Relaxed structures from a DFT study of interstitial N at the coincidence interface of Al3Sc(111) with Ru(0001)

They can include metastable forms and reference structures, such as a clean host or a free molecule. Learned potentials proposed many of the starting structures, and made any amorphous part.

A periodic cell (Al54NRu52Sc18), relaxed in r2SCAN with the first 25 atoms held:
125
Lattice="8.6688 5.0049 0 -8.6688 5.0049 0 0 0 22.5399" pbc="T T T"
Ru -1.45 5.388 18.533
Ru 0.716 7.213 18.533
Ru -1.947 8.177 18.533
Ru -0.723 2.644 18.589
Ru -3.371 3.463 18.593
Ru 3.981 3.914 18.589
Ru -5.94 4.21 18.589
Ru 1.167 4.574 18.629
Ru 6.015 5.798 18.593
Ru -3.961 6.318 18.629
Ru 3.344 6.512 18.593
Ru 0.113 9.886 18.629
Ru 1.996 1.921 18.665
Al 3.461 2.65 20.705
Al -2.259 2.723 20.696
Al 0.632 2.825 20.705
Al 4.818 5.204 20.696
Al -6.774 5.293 20.705
Al 3.428 7.845 20.696
Al -0.73 5.262 20.84
Al -2.417 7.616 20.84
Al 0.465 7.9 20.84
Sc -3.724 5.145 20.895
Sc 7.648 5.263 20.895
Sc 2.064 5.365 20.895
Al 0.538 1.071 0.64
Al 1.982 3.56 0.636
Al -5.25 6.067 0.64
Al -3.794 3.547 0.663
Sc -0.901 3.547 0.656
Sc 4.845 3.564 0.656
Al -2.333 6.062 0.675
Al 0.531 6.093 0.676
Al 3.44 6.086 0.669
Al 6.293 6.073 0.667
Al -0.932 8.559 0.675
Sc 1.989 8.592 0.653
Al -0.918 1.883 3.025
Sc 1.971 1.877 3.005
Al -5.262 4.383 3.025
Al -2.36 4.384 3.034
Al 0.522 4.383 3.015
Al 3.416 4.379 3.026
Al 6.29 4.383 3.039
Al -3.814 6.891 3.025
Sc -0.928 6.895 3.025
Al 1.964 6.902 3.033
Sc 4.856 6.888 3.016
Al 0.523 9.392 3.024
Al -2.381 2.702 5.366
Al 0.525 2.703 5.363
Al 3.409 2.704 5.392
Al -6.71 5.191 5.392
Sc -3.826 5.194 5.409
Al -0.935 5.208 5.361
Sc 1.947 5.197 5.388
Al 4.834 5.215 5.388
Sc 7.729 5.218 5.416
Al -2.394 7.725 5.394
Al 0.521 7.715 5.382
Al 3.398 7.683 5.383
Sc -0.899 3.571 7.704
Al -2.441 6.016 7.749
Al 0.506 6.022 7.739
Al 3.354 5.974 7.723
Al 0.477 1.015 7.751
Al -3.87 3.502 7.76
Al 1.984 3.527 7.753
Sc 4.875 3.534 7.785
Al -5.279 6.007 7.79
Al 6.29 6.047 7.794
Al -0.928 8.538 7.771
Sc 1.935 8.493 7.769
N -2.512 2.684 8.953
Sc -1.015 6.775 10.04
Sc 1.854 1.841 10.061
Sc 4.642 6.694 10.125
Al -1.048 2.162 10.207
Al -2.661 4.359 10.171
Al 6.491 4.38 10.206
Al 1.812 6.619 10.23
Al -3.898 6.702 10.248
Al 0.475 9.365 10.235
Al 3.572 4.073 10.287
Al -5.56 4.242 10.253
Al 0.438 4.341 10.261
Ru -1.154 1.042 12.325
Ru 3.529 2.357 12.348
Ru -4.319 4.643 12.305
Ru -7.062 5.365 12.327
Ru 0.266 5.823 12.328
Ru -2.437 6.564 12.345
Ru -0.504 8.447 12.329
Ru 0.872 3.045 12.357
Ru -1.698 3.843 12.353
Ru 5.467 4.278 12.404
Ru 2.848 5.111 12.355
Ru 2.307 7.745 12.365
Ru 4.942 6.967 12.526
Ru -0.659 2.647 14.434
Ru -5.952 4.266 14.439
Ru 1.312 4.594 14.44
Ru -8.626 4.989 14.427
Ru -1.325 5.403 14.424
Ru -4.009 6.197 14.441
Ru 0.689 7.331 14.417
Ru -2.018 8.1 14.431
Ru 1.998 1.921 14.452
Ru -3.301 3.516 14.477
Ru 3.952 3.866 14.456
Ru 6.016 5.754 14.486
Ru 3.325 6.558 14.481
Ru -1.066 1.116 16.519
Ru 3.535 2.331 16.528
Ru 0.873 3.052 16.522
Ru -1.768 3.842 16.512
Ru 5.535 4.243 16.522
Ru -4.432 4.679 16.523
Ru 2.831 4.992 16.525
Ru -7.084 5.39 16.523
Ru 0.203 5.761 16.474
Ru -2.454 6.579 16.479
Ru 4.898 6.941 16.515
Ru 2.236 7.716 16.515
Ru -0.413 8.461 16.475

A periodic cell (Al54NRu52Sc18), relaxed in r2SCAN with the first 25 atoms held:
125
Lattice="8.6688 5.0049 0 -8.6688 5.0049 0 0 0 22.5399" pbc="T T T"
Ru -1.45 5.388 18.533
Ru 0.716 7.213 18.533
Ru -1.947 8.177 18.533
Ru -0.723 2.644 18.589
Ru -3.371 3.463 18.593
Ru 3.981 3.914 18.589
Ru -5.94 4.21 18.589
Ru 1.167 4.574 18.629
Ru 6.015 5.798 18.593
Ru -3.961 6.318 18.629
Ru 3.344 6.512 18.593
Ru 0.113 9.886 18.629
Ru 1.996 1.921 18.665
Al 3.461 2.65 20.705
Al -2.259 2.723 20.696
Al 0.632 2.825 20.705
Al 4.818 5.204 20.696
Al -6.774 5.293 20.705
Al 3.428 7.845 20.696
Al -0.73 5.262 20.84
Al -2.417 7.616 20.84
Al 0.465 7.9 20.84
Sc -3.724 5.145 20.895
Sc 7.648 5.263 20.895
Sc 2.064 5.365 20.895
Al 0.548 1.089 0.638
Al 1.997 3.579 0.638
Al -5.238 6.085 0.641
Al -3.783 3.561 0.665
Sc -0.887 3.567 0.655
Sc 4.858 3.582 0.653
Al -2.323 6.076 0.674
Al 0.546 6.111 0.674
Al 3.449 6.103 0.669
Al 6.302 6.092 0.666
Al -0.919 8.577 0.674
Sc 2.001 8.61 0.654
Al -0.902 1.912 3.017
Sc 1.995 1.91 3.004
Al -5.246 4.412 3.027
Al -2.346 4.407 3.033
Al 0.55 4.41 3.022
Al 3.435 4.41 3.028
Al 6.307 4.41 3.033
Al -3.792 6.919 3.026
Sc -0.903 6.919 3.023
Al 1.983 6.927 3.041
Sc 4.867 6.916 3.017
Al 0.545 9.421 3.022
Al -2.374 2.732 5.362
Al 0.554 2.731 5.358
Al 3.443 2.74 5.394
Al -6.689 5.233 5.388
Sc -3.799 5.241 5.409
Al -0.909 5.236 5.353
Sc 1.974 5.241 5.419
Al 4.872 5.239 5.393
Sc 7.762 5.257 5.395
Al 0.525 7.75 5.387
Al 3.41 7.74 5.402
Al -2.339 7.758 5.381
Sc -0.921 3.533 7.672
Al -2.381 6.069 7.749
Al 6.306 6.1 7.75
Al -0.901 8.649 7.734
Al 0.533 1.071 7.753
Al -3.852 3.59 7.762
Al 2.017 3.607 7.765
Sc 4.918 3.561 7.769
Al -5.26 6.041 7.79
Al 0.554 6.034 7.809
Al 3.458 6.045 7.788
Sc 1.944 8.528 7.774
N -0.967 5.297 8.897
Sc 1.964 1.992 10.06
Sc -0.915 7.045 10.09
Sc 4.89 7.031 10.099
Al -0.884 2.161 10.219
Al -5.51 4.357 10.232
Al 0.439 4.467 10.205
Al -2.481 4.616 10.159
Al 6.535 4.638 10.186
Al 1.995 6.627 10.22
Al 3.715 4.294 10.254
Al -3.851 6.879 10.256
Al 0.519 9.53 10.253
Ru 3.527 2.374 12.342
Ru 0.838 3.049 12.314
Ru -1.776 3.765 12.337
Ru -4.348 4.621 12.347
Ru -7.049 5.384 12.34
Ru 0.257 5.822 12.318
Ru -2.426 6.483 12.321
Ru -0.473 8.48 12.344
Ru -1.157 1.048 12.352
Ru 5.493 4.239 12.37
Ru 2.83 5.094 12.365
Ru 2.278 7.75 12.383
Ru 4.889 6.92 12.553
Ru 1.987 1.935 14.442
Ru -0.661 2.646 14.441
Ru -5.957 4.269 14.446
Ru 1.299 4.582 14.431
Ru -8.626 4.989 14.44
Ru -1.324 5.365 14.407
Ru -4.016 6.194 14.438
Ru 0.673 7.325 14.42
Ru -2.016 8.075 14.415
Ru -3.319 3.486 14.485
Ru 3.958 3.863 14.451
Ru 6.014 5.736 14.487
Ru 3.302 6.552 14.493
Ru -1.068 1.114 16.521
Ru 3.532 2.33 16.523
Ru 0.87 3.052 16.525
Ru -1.773 3.833 16.514
Ru 5.539 4.23 16.519
Ru -4.434 4.676 16.525
Ru 2.826 4.983 16.522
Ru -7.085 5.395 16.526
Ru 0.196 5.753 16.472
Ru -2.451 6.569 16.471
Ru 4.889 6.926 16.517
Ru 2.225 7.717 16.52
Ru -0.421 8.455 16.475

A periodic cell (Al54NRu52Sc18), relaxed in r2SCAN with the first 25 atoms held:
125
Lattice="8.6688 5.0049 0 -8.6688 5.0049 0 0 0 22.5399" pbc="T T T"
Ru -1.45 5.388 18.533
Ru 0.716 7.213 18.533
Ru -1.947 8.177 18.533
Ru -0.723 2.644 18.589
Ru -3.371 3.463 18.593
Ru 3.981 3.914 18.589
Ru -5.94 4.21 18.589
Ru 1.167 4.574 18.629
Ru 6.015 5.798 18.593
Ru -3.961 6.318 18.629
Ru 3.344 6.512 18.593
Ru 0.113 9.886 18.629
Ru 1.996 1.921 18.665
Al 3.461 2.65 20.705
Al -2.259 2.723 20.696
Al 0.632 2.825 20.705
Al 4.818 5.204 20.696
Al -6.774 5.293 20.705
Al 3.428 7.845 20.696
Al -0.73 5.262 20.84
Al -2.417 7.616 20.84
Al 0.465 7.9 20.84
Sc -3.724 5.145 20.895
Sc 7.648 5.263 20.895
Sc 2.064 5.365 20.895
Al 0.572 1.073 0.636
Al 2.021 3.566 0.637
Al -5.215 6.071 0.64
Al -3.754 3.547 0.662
Sc -0.86 3.551 0.652
Sc 4.883 3.567 0.654
Al -2.298 6.061 0.674
Al 0.568 6.097 0.675
Al 3.477 6.089 0.663
Al 6.33 6.076 0.675
Al -0.895 8.562 0.675
Sc 2.027 8.595 0.656
Al -0.857 1.888 3.025
Sc 2.027 1.887 3.005
Al -5.196 4.386 3.025
Al -2.291 4.381 3.033
Al 0.581 4.386 3.022
Al 3.481 4.385 3.025
Al 6.351 4.383 3.037
Al -3.756 6.892 3.023
Sc -0.869 6.892 3.021
Al 2.029 6.898 3.026
Sc 4.926 6.893 3.016
Al 0.579 9.393 3.025
Al -2.276 2.707 5.394
Al 0.613 2.713 5.383
Al 3.476 2.713 5.378
Al -6.627 5.208 5.368
Sc -3.745 5.205 5.405
Al -0.852 5.199 5.383
Sc 2.044 5.212 5.395
Al 4.941 5.209 5.39
Sc 7.834 5.212 5.418
Al -2.312 7.72 5.385
Al 0.593 7.7 5.357
Al 3.499 7.693 5.361
Al -3.724 3.522 7.734
Al 2.073 3.561 7.741
Al 0.606 5.992 7.745
Sc 2.047 8.416 7.704
Al -0.841 8.573 7.75
Al 0.602 1.01 7.813
Sc 4.97 3.526 7.763
Sc -0.84 3.552 7.766
Al -5.174 6.011 7.752
Al -2.302 6.029 7.769
Al 3.536 5.986 7.751
Al 6.404 6.061 7.782
N -6.577 5.194 8.918
Sc -0.805 6.942 10.04
Sc 2.058 1.964 10.122
Sc 4.95 6.936 10.078
Al -5.452 4.248 10.23
Al 3.73 4.297 10.225
Al 6.611 4.542 10.189
Al -2.528 4.593 10.175
Al 2.063 6.595 10.168
Al -0.822 2.18 10.253
Al 0.583 4.417 10.259
Al -3.706 6.982 10.274
Al 0.579 9.473 10.272
Ru -4.349 4.665 12.316
Ru 2.796 5.092 12.321
Ru 0.212 5.814 12.327
Ru -2.41 6.514 12.345
Ru 2.221 7.787 12.308
Ru -0.522 8.479 12.333
Ru -1.189 1.062 12.366
Ru 3.545 2.372 12.352
Ru 0.821 3.048 12.368
Ru -1.785 3.774 12.37
Ru 5.466 4.279 12.364
Ru -7.098 5.406 12.366
Ru 4.866 6.939 12.538
Ru 3.943 3.875 14.447
Ru -5.973 4.269 14.431
Ru 1.296 4.601 14.436
Ru -8.646 4.995 14.448
Ru -1.337 5.369 14.425
Ru -4.022 6.197 14.439
Ru 0.662 7.331 14.411
Ru -2.028 8.097 14.422
Ru 1.991 1.936 14.46
Ru -0.677 2.648 14.458
Ru -3.336 3.497 14.478
Ru 5.989 5.754 14.489
Ru 3.277 6.554 14.462
Ru -1.08 1.115 16.524
Ru 3.533 2.336 16.526
Ru 0.866 3.056 16.527
Ru -1.785 3.836 16.518
Ru 5.528 4.239 16.519
Ru -4.445 4.678 16.522
Ru 2.823 4.993 16.52
Ru -7.089 5.392 16.523
Ru 0.192 5.759 16.474
Ru -2.459 6.575 16.476
Ru 4.871 6.933 16.513
Ru 2.22 7.717 16.511
Ru -0.425 8.456 16.475

A periodic cell (Al54NRu52Sc18), relaxed in r2SCAN with the first 25 atoms held:
125
Lattice="8.6688 5.0049 0 -8.6688 5.0049 0 0 0 22.5399" pbc="T T T"
Ru -1.45 5.388 18.533
Ru 0.716 7.213 18.533
Ru -1.947 8.177 18.533
Ru -0.723 2.644 18.589
Ru -3.371 3.463 18.593
Ru 3.981 3.914 18.589
Ru -5.94 4.21 18.589
Ru 1.167 4.574 18.629
Ru 6.015 5.798 18.593
Ru -3.961 6.318 18.629
Ru 3.344 6.512 18.593
Ru 0.113 9.886 18.629
Ru 1.996 1.921 18.665
Al 3.461 2.65 20.705
Al -2.259 2.723 20.696
Al 0.632 2.825 20.705
Al 4.818 5.204 20.696
Al -6.774 5.293 20.705
Al 3.428 7.845 20.696
Al -0.73 5.262 20.84
Al -2.417 7.616 20.84
Al 0.465 7.9 20.84
Sc -3.724 5.145 20.895
Sc 7.648 5.263 20.895
Sc 2.064 5.365 20.895
Al 0.558 1.131 0.632
Sc -0.877 3.605 0.648
Al 2.003 3.616 0.64
Sc 4.865 3.628 0.649
Al -5.23 6.128 0.634
Al -3.773 3.601 0.667
Al -2.313 6.119 0.664
Al 3.46 6.147 0.657
Al 6.313 6.134 0.662
Al 0.552 6.153 0.667
Al -0.911 8.617 0.676
Sc 2.008 8.652 0.655
Al -0.883 1.98 3.014
Sc 2.003 1.973 3.009
Al -5.235 4.479 3.015
Al -2.319 4.479 3.005
Al 0.556 4.477 3.012
Al 3.444 4.481 3.019
Al 6.323 4.481 3.03
Al -3.781 6.996 2.998
Sc -0.892 6.988 3.016
Al 1.994 6.995 3.023
Sc 4.889 6.988 3.011
Al 0.551 9.489 3.023
Al -2.309 2.855 5.337
Sc -3.752 5.373 5.322
Al 0.56 2.838 5.383
Al 3.448 2.841 5.372
Al -6.653 5.336 5.43
Al -0.884 5.34 5.37
Sc 1.992 5.337 5.384
Al 4.881 5.345 5.382
Sc 7.775 5.361 5.406
Al -2.34 7.869 5.371
Al 0.56 7.853 5.371
Al 3.432 7.854 5.38
Al -3.765 3.71 7.577
Sc -0.916 3.722 7.742
Sc 4.898 3.663 7.739
Al 3.439 6.137 7.731
Al -2.337 6.209 7.728
Al 0.539 6.157 7.741
Al -0.929 8.773 7.749
Al 0.552 1.21 7.787
Al 2.01 3.709 7.755
Al -5.182 6.082 7.826
Al 6.291 6.264 7.767
Sc 1.947 8.619 7.817
N -4.998 4.394 8.828
Sc -3.934 2.378 9.984
Sc -0.875 7.153 10.032
Sc 1.968 2.136 10.129
Al -0.981 2.33 10.243
Al 0.479 4.512 10.224
Al 3.677 4.521 10.167
Al 6.376 4.835 10.167
Al 1.935 6.668 10.225
Al -2.409 4.81 10.261
Al -3.723 7.224 10.281
Al 0.312 9.754 10.28
Al -5.753 4.416 10.509
Ru -1.127 1.031 12.318
Ru 0.824 3.056 12.335
Ru 2.785 5.044 12.346
Ru 0.205 5.805 12.329
Ru -2.435 6.482 12.333
Ru 3.545 2.326 12.35
Ru -1.794 3.734 12.384
Ru 5.505 4.149 12.362
Ru -4.311 4.574 12.395
Ru -7.09 5.39 12.372
Ru 2.293 7.718 12.392
Ru -0.454 8.442 12.358
Ru 4.899 6.843 12.451
Ru 3.951 3.847 14.442
Ru 1.287 4.575 14.438
Ru -1.339 5.345 14.428
Ru -4.021 6.176 14.448
Ru 0.673 7.3 14.43
Ru -1.998 8.062 14.423
Ru 1.994 1.92 14.457
Ru -0.667 2.625 14.451
Ru -3.331 3.415 14.483
Ru -5.969 4.245 14.46
Ru 6.011 5.719 14.464
Ru 3.322 6.522 14.464
Ru 0.029 9.975 14.455
Ru -1.078 1.1 16.522
Ru 3.533 2.324 16.528
Ru 0.87 3.044 16.528
Ru -1.785 3.819 16.516
Ru 5.541 4.225 16.514
Ru -4.433 4.657 16.524
Ru 2.828 4.976 16.518
Ru -7.086 5.387 16.528
Ru 0.194 5.741 16.481
Ru -2.454 6.561 16.476
Ru 4.887 6.9 16.517
Ru 2.236 7.695 16.515
Ru -0.416 8.444 16.485

A periodic cell (Al54NRu52Sc18), relaxed in r2SCAN with the first 25 atoms held:
125
Lattice="8.6688 5.0049 0 -8.6688 5.0049 0 0 0 22.5399" pbc="T T T"
Ru -1.45 5.388 18.533
Ru 0.716 7.213 18.533
Ru -1.947 8.177 18.533
Ru -0.723 2.644 18.589
Ru -3.371 3.463 18.593
Ru 3.981 3.914 18.589
Ru -5.94 4.21 18.589
Ru 1.167 4.574 18.629
Ru 6.015 5.798 18.593
Ru -3.961 6.318 18.629
Ru 3.344 6.512 18.593
Ru 0.113 9.886 18.629
Ru 1.996 1.921 18.665
Al 3.461 2.65 20.705
Al -2.259 2.723 20.696
Al 0.632 2.825 20.705
Al 4.818 5.204 20.696
Al -6.774 5.293 20.705
Al 3.428 7.845 20.696
Al -0.73 5.262 20.84
Al -2.417 7.616 20.84
Al 0.465 7.9 20.84
Sc -3.724 5.145 20.895
Sc 7.648 5.263 20.895
Sc 2.064 5.365 20.895
Al 0.585 1.08 0.627
Sc -0.847 3.559 0.641
Al 2.033 3.571 0.626
Al -5.202 6.079 0.635
Al -3.742 3.554 0.656
Sc 4.895 3.577 0.651
Al -2.283 6.072 0.664
Al 0.579 6.107 0.67
Al 3.493 6.099 0.654
Al 6.343 6.085 0.67
Al -0.882 8.572 0.672
Sc 2.04 8.603 0.653
Al -0.835 1.897 3.001
Sc 2.05 1.9 2.989
Al -5.185 4.401 3.015
Al -2.274 4.402 3.005
Al 0.6 4.398 3.002
Al 3.496 4.402 3.009
Al 6.373 4.399 3.027
Al -3.733 6.913 3.007
Sc -0.838 6.913 3.019
Al 2.046 6.92 3.023
Sc 4.936 6.907 3.009
Al 0.607 9.411 3.018
Al -2.223 2.728 5.32
Sc -3.713 5.241 5.35
Al 0.636 2.723 5.357
Al 3.517 2.737 5.364
Al -6.598 5.22 5.389
Al -0.823 5.234 5.357
Sc 2.052 5.22 5.362
Al 4.958 5.225 5.374
Sc 7.851 5.23 5.39
Al -2.269 7.743 5.372
Al 0.657 7.746 5.394
Al 3.51 7.722 5.392
Al -3.62 3.485 7.558
Al 0.613 1.038 7.748
Sc -0.773 3.586 7.698
Al 2.096 3.568 7.73
Al -2.285 6.031 7.701
Al 3.499 5.964 7.701
Al -5.164 6.119 7.706
Al 0.635 6.069 7.739
Al 6.439 6.084 7.744
Sc 5.008 3.551 7.753
Sc 2.17 8.536 7.844
Al -0.78 8.571 7.752
N -4.311 3.77 9.234
Sc -0.926 6.836 10.038
Sc 4.862 6.844 10.025
Sc 1.993 1.895 10.064
Al -2.745 4.522 10.125
Al -0.904 2.211 10.207
Al 3.634 4.242 10.21
Al 0.581 4.384 10.239
Al 6.568 4.481 10.192
Al 1.946 6.612 10.245
Al 0.529 9.417 10.232
Al -3.785 6.975 10.253
Al -5.58 4.242 10.476
Ru -1.191 1.052 12.321
Ru 3.514 2.368 12.345
Ru 0.823 3.029 12.335
Ru -1.814 3.792 12.318
Ru 2.805 5.093 12.331
Ru 0.231 5.824 12.31
Ru -2.455 6.516 12.333
Ru -0.518 8.465 12.318
Ru 5.452 4.252 12.366
Ru -7.098 5.382 12.355
Ru 2.245 7.738 12.409
Ru -4.368 4.688 12.47
Ru 4.859 6.957 12.511
Ru -0.69 2.652 14.427
Ru 1.284 4.592 14.427
Ru -1.34 5.369 14.409
Ru 0.637 7.323 14.428
Ru -2.032 8.093 14.416
Ru 0.013 9.997 14.432
Ru 1.978 1.928 14.457
Ru -3.323 3.479 14.492
Ru 3.935 3.869 14.45
Ru -5.997 4.268 14.474
Ru 5.985 5.752 14.47
Ru -4.031 6.23 14.477
Ru 3.296 6.542 14.482
Ru -1.087 1.117 16.514
Ru 3.516 2.342 16.536
Ru 0.859 3.055 16.52
Ru -1.78 3.838 16.516
Ru 5.528 4.24 16.517
Ru -4.442 4.677 16.531
Ru 2.817 4.985 16.523
Ru -7.104 5.4 16.53
Ru 0.186 5.753 16.475
Ru -2.451 6.578 16.477
Ru 4.877 6.927 16.518
Ru 2.216 7.707 16.52
Ru -0.433 8.464 16.478

A periodic cell (Al54NRu52Sc18), relaxed in r2SCAN with the first 25 atoms held:
125
Lattice="8.6688 5.0049 0 -8.6688 5.0049 0 0 0 22.5399" pbc="T T T"
Ru -1.45 5.388 18.533
Ru 0.716 7.213 18.533
Ru -1.947 8.177 18.533
Ru -0.723 2.644 18.589
Ru -3.371 3.463 18.593
Ru 3.981 3.914 18.589
Ru -5.94 4.21 18.589
Ru 1.167 4.574 18.629
Ru 6.015 5.798 18.593
Ru -3.961 6.318 18.629
Ru 3.344 6.512 18.593
Ru 0.113 9.886 18.629
Ru 1.996 1.921 18.665
Al 3.461 2.65 20.705
Al -2.259 2.723 20.696
Al 0.632 2.825 20.705
Al 4.818 5.204 20.696
Al -6.774 5.293 20.705
Al 3.428 7.845 20.696
Al -0.73 5.262 20.84
Al -2.417 7.616 20.84
Al 0.465 7.9 20.84
Sc -3.724 5.145 20.895
Sc 7.648 5.263 20.895
Sc 2.064 5.365 20.895
Al 0.539 1.101 0.632
Sc -0.893 3.577 0.648
Al 1.986 3.59 0.63
Al -5.249 6.097 0.628
Sc 1.989 8.623 0.644
Al -3.79 3.567 0.655
Sc 4.848 3.597 0.652
Al -2.33 6.089 0.668
Al 0.536 6.124 0.67
Al 3.442 6.118 0.663
Al 6.295 6.103 0.662
Al -0.931 8.585 0.67
Al -0.916 1.941 3.02
Sc 1.972 1.935 2.99
Al -5.261 4.43 2.99
Al -2.347 4.424 3.007
Al 0.527 4.436 3.016
Al 3.419 4.442 3.011
Al 6.297 4.435 3.03
Al -3.812 6.946 3.002
Sc -0.926 6.937 3.025
Sc 4.863 6.94 3.009
Al 1.969 6.957 3.026
Al 0.516 9.441 3.006
Al -6.725 5.236 5.311
Sc -3.814 5.244 5.309
Al -2.36 2.778 5.38
Al 0.515 2.792 5.381
Al 3.414 2.774 5.366
Al -0.93 5.269 5.376
Sc 1.973 5.286 5.384
Al 4.865 5.281 5.374
Sc 7.751 5.282 5.401
Al -2.387 7.77 5.408
Al 0.518 7.779 5.374
Al 3.405 7.773 5.373
Al -5.344 6.062 7.54
Al -3.862 3.628 7.726
Al 1.942 3.667 7.732
Al 0.556 6.096 7.742
Al 6.338 6.176 7.748
Al 0.523 1.168 7.774
Sc 4.861 3.646 7.777
Sc -0.988 3.7 7.767
Al -2.513 6.13 7.824
Al 3.446 6.133 7.754
Al -0.934 8.639 7.767
Sc 1.923 8.588 7.752
N -4.133 6.74 8.759
Sc 2.214 1.908 9.984
Sc -0.75 6.989 10.09
Sc 4.963 7.029 10.086
Al -0.76 2.213 10.225
Al 0.642 4.418 10.235
Al 3.621 4.423 10.231
Al 6.58 4.618 10.171
Al -2.536 4.667 10.239
Al 2.049 6.654 10.195
Al 0.518 9.59 10.236
Al -5.576 4.171 10.316
Al -3.633 7.192 10.452
Ru -1.148 1.044 12.327
Ru 0.87 3.017 12.322
Ru 5.49 4.232 12.342
Ru -4.325 4.614 12.333
Ru -7.043 5.388 12.33
Ru 0.255 5.796 12.324
Ru -2.367 6.461 12.347
Ru -0.474 8.475 12.328
Ru 3.509 2.386 12.36
Ru -1.763 3.746 12.377
Ru 2.82 5.093 12.394
Ru 2.274 7.728 12.399
Ru 4.893 6.919 12.546
Ru -0.652 2.633 14.443
Ru -5.96 4.262 14.444
Ru 1.296 4.574 14.444
Ru -8.622 4.985 14.435
Ru -1.314 5.348 14.431
Ru -4.015 6.188 14.433
Ru 0.666 7.316 14.425
Ru -2.009 8.08 14.417
Ru 2 1.916 14.46
Ru -3.314 3.478 14.486
Ru 3.964 3.864 14.459
Ru 6.019 5.729 14.477
Ru 3.312 6.545 14.502
Ru -1.069 1.106 16.52
Ru 3.539 2.328 16.528
Ru 0.874 3.045 16.53
Ru -1.771 3.825 16.519
Ru 5.542 4.23 16.52
Ru -4.432 4.673 16.525
Ru 2.829 4.979 16.526
Ru -7.084 5.389 16.527
Ru 0.2 5.75 16.479
Ru -2.449 6.569 16.472
Ru 4.895 6.922 16.519
Ru 2.227 7.713 16.52
Ru -0.419 8.455 16.476

A slab (Al54NRu52Sc18), relaxed in r2SCAN with the first 25 atoms held:
125
Lattice="8.6688 5.0049 0 -8.6688 5.0049 0 0 0 33.41" pbc="T T F"
Ru -1.451 5.388 12.631
Ru 0.715 7.212 12.631
Ru -1.948 8.176 12.631
Ru -0.724 2.643 12.686
Ru -3.372 3.462 12.69
Ru 3.98 3.913 12.686
Ru -5.941 4.21 12.686
Ru 1.166 4.573 12.726
Ru 6.014 5.797 12.69
Ru -3.962 6.317 12.726
Ru 3.343 6.512 12.69
Ru 0.112 9.886 12.726
Ru 1.995 1.92 12.762
Al 3.46 2.649 14.802
Al -2.259 2.723 14.794
Al 0.631 2.825 14.802
Al 4.817 5.203 14.794
Al -6.775 5.292 14.802
Al 3.427 7.845 14.794
Al -0.731 5.261 14.937
Al -2.418 7.616 14.937
Al 0.465 7.899 14.937
Sc -3.725 5.145 14.993
Sc 7.647 5.262 14.993
Sc 2.063 5.365 14.993
Ru -1.111 1.146 6.503
Ru 3.547 2.308 6.501
Ru 0.882 3.063 6.5
Ru -1.789 3.835 6.504
Ru 5.547 4.231 6.504
Ru -4.45 4.615 6.503
Ru 2.883 4.992 6.503
Ru -7.11 5.383 6.5
Ru 0.206 5.763 6.499
Ru -2.446 6.548 6.5
Ru 4.885 6.921 6.504
Ru 2.226 7.692 6.504
Ru -0.441 8.453 6.5
Ru 1.996 1.917 8.514
Ru -0.673 2.674 8.517
Ru -3.346 3.463 8.523
Ru 3.986 3.85 8.519
Ru -5.994 4.233 8.517
Ru 1.317 4.597 8.515
Ru -1.354 5.377 8.507
Ru 6.005 5.769 8.523
Ru -4.012 6.169 8.516
Ru 3.327 6.527 8.523
Ru 0.674 7.295 8.507
Ru -2.001 8.094 8.507
Ru 0.013 10 8.514
Ru -1.085 1.122 10.612
Ru 3.532 2.323 10.616
Ru 0.874 3.05 10.616
Ru -1.798 3.832 10.608
Ru 5.548 4.247 10.609
Ru -4.445 4.657 10.613
Ru 2.841 4.984 10.613
Ru -7.094 5.39 10.616
Ru 0.192 5.745 10.581
Ru -2.46 6.573 10.581
Ru 4.883 6.925 10.595
Ru 2.233 7.689 10.608
Ru -0.419 8.456 10.58
Al 0.553 1.099 17.282
Al -3.779 3.569 17.308
Sc -0.88 3.573 17.294
Al 2.001 3.586 17.284
Sc 4.862 3.588 17.296
Al -5.237 6.093 17.283
Al -2.32 6.082 17.317
Al 0.551 6.116 17.318
Al 3.456 6.112 17.308
Al 6.306 6.101 17.309
Al -0.916 8.585 17.319
Sc 2.002 8.618 17.296
Al -0.896 1.934 19.671
Sc 1.995 1.926 19.656
Al -5.239 4.426 19.669
Al -2.334 4.421 19.678
Al 0.553 4.427 19.666
Al 3.443 4.425 19.669
Al 6.32 4.421 19.679
Al -3.787 6.928 19.662
Sc -0.896 6.928 19.662
Al 1.993 6.941 19.675
Sc 4.881 6.931 19.663
Al 0.544 9.434 19.667
Al -2.345 2.772 22.038
Al 0.549 2.772 22.033
Al 3.445 2.764 22.036
Al -6.685 5.267 22.039
Sc -3.796 5.263 22.034
Al -0.898 5.268 22.036
Sc 1.998 5.262 22.034
Al 4.887 5.265 22.044
Sc 7.771 5.279 22.037
Al -2.343 7.769 22.025
Al 0.548 7.769 22.026
Al 3.427 7.77 22.041
Al -0.9 8.587 24.344
Al -3.802 3.641 24.432
Sc -0.9 3.616 24.371
Al 2.001 3.643 24.432
Sc 4.901 3.592 24.399
Al -5.237 6.083 24.422
Al -2.373 6.087 24.438
Al 0.57 6.089 24.436
Al 3.435 6.083 24.424
Sc 1.964 8.599 24.399
Al 0.507 1.09 24.452
Al 6.358 6.097 24.452
Sc 1.979 1.972 26.71
Sc 4.883 6.977 26.71
Al -3.864 6.823 26.792
Al 2.059 6.827 26.793
Sc -0.904 7.009 26.814
Al -0.904 2.069 26.943
Al -5.269 4.452 26.917
Al -2.415 4.462 26.903
Al 0.61 4.463 26.906
Al 3.462 4.454 26.914
Al 6.288 4.622 27.048
Al 0.572 9.624 27.041
N -0.904 8.766 27.678
